Relaxed surfaces of In4SbSe3 (I4/mmm)

Miller indices refer to the conventional cell with roughly a = 6.0 Å, c = 11.8 Å. A slab's termination, or an adsorbate's site, needn't be the most stable one. Unless it was free, the lattice is the bulk crystal's, which may come from another functional.

A (001) slab (12 In, 3 Sb and 9 Se atoms), relaxed in r2SCAN+rVV10 with the first 8 atoms held:
24
Lattice="5.9007 0 0 0 5.9007 0 0 0 28.9784" pbc="T T F"
In 2.95 2.95 13.004
In 0 0 13.11
Se 2.95 0 13.057
Se 0 2.95 13.057
Se 0 0 15.974
In 2.95 0 15.974
In 0 2.95 15.974
Sb 2.95 2.95 15.974
Se 2.95 0 7.067
Se 0 2.95 7.067
In 0 0 7.207
In 2.95 2.95 7.243
In 2.95 0 9.955
In 0 2.95 9.955
Sb 0 0 10.174
Se 2.95 2.95 10.154
Se 2.95 0 18.874
Se 0 2.95 18.874
In 2.95 2.95 18.931
In 0 0 19.068
Se 2.95 2.95 21.604
In 2.95 0 21.716
In 0 2.95 21.716
Sb 0 0 22.075

A (112) slab (16 In, 4 Sb and 12 Se atoms), relaxed in r2SCAN+rVV10:
32
Lattice="7.1727 0 0 0 8.3448 0 0 0 27.9766" pbc="T T F"
In 6.786 0.047 7.211
In 3.61 6.065 7.2
Sb 2.264 0.014 8.966
Se 5.836 2.048 9.126
Se 2.398 4.158 9.093
Se 5.833 6.288 9.136
In 1.025 2.091 10.494
In 1.179 6.208 10.458
In 4.675 0.014 10.553
In 4.628 4.129 10.569
Sb 7.07 4.238 12.27
Se 7.026 0.052 12.386
Se 3.494 2.103 12.369
Se 3.482 6.318 12.374
In 2.192 0.009 13.95
In 5.859 2.113 13.97
In 2.337 4.181 14.027
In 5.842 6.286 14.006
Se 1.046 2.145 15.603
Se 4.675 4.224 15.59
Se 1.034 6.275 15.608
Sb 4.631 0.065 15.707
In 7.026 4.186 17.424
In 7.073 8.302 17.408
In 3.349 2.035 17.518
In 3.503 6.263 17.482
Se 5.868 2.115 18.841
Se 5.865 6.221 18.851
Se 2.13 8.33 18.883
Sb 2.264 4.187 19.011
In 0.918 1.892 20.776
In 4.915 4.219 20.766

A (101) slab (24 In, 6 Sb and 18 Se atoms), relaxed in r2SCAN+rVV10:
48
Lattice="5.9007 0 0 0 13.0756 0 0 0 30.137" pbc="T T F"
In 2.95 4.881 6.977
Se 0 5.451 7.339
In 2.95 0.262 8.316
Se 0 1.291 8.606
Se 2.95 7.644 8.696
In 0 7.613 8.789
In 0 3.814 9.501
Sb 0 10.409 9.728
In 2.95 10.208 9.795
Sb 2.95 3.767 9.932
In 0 0.043 10.998
In 2.95 6.365 11.112
Se 0 6.456 11.291
Se 2.95 12.968 11.272
In 2.95 2.448 12.447
In 0 9.125 12.354
Se 0 2.534 12.524
Se 2.95 9.066 12.483
In 0 5.059 13.792
Se 2.95 5.184 13.782
In 2.95 11.604 13.761
Se 0 11.677 13.798
In 0 1.22 15.028
Sb 0 7.79 15.036
Sb 2.95 1.173 15.101
In 2.95 7.742 15.109
In 2.95 3.903 16.345
Se 2.95 10.361 16.339
Se 0 3.778 16.355
In 0 10.434 16.376
Se 2.95 6.428 17.613
In 0 6.514 17.69
Se 0 12.972 17.654
In 2.95 12.913 17.783
Se 2.95 2.506 18.846
Se 0 9.069 18.865
In 0 2.597 19.025
In 2.95 8.919 19.139
Sb 0 5.195 20.206
In 0 11.829 20.342
Sb 2.95 11.629 20.409
In 2.95 5.148 20.636
In 2.95 1.349 21.348
Se 0 1.318 21.441
Se 2.95 7.672 21.531
In 0 8.7 21.821
Se 2.95 3.512 22.798
In 0 4.081 23.16
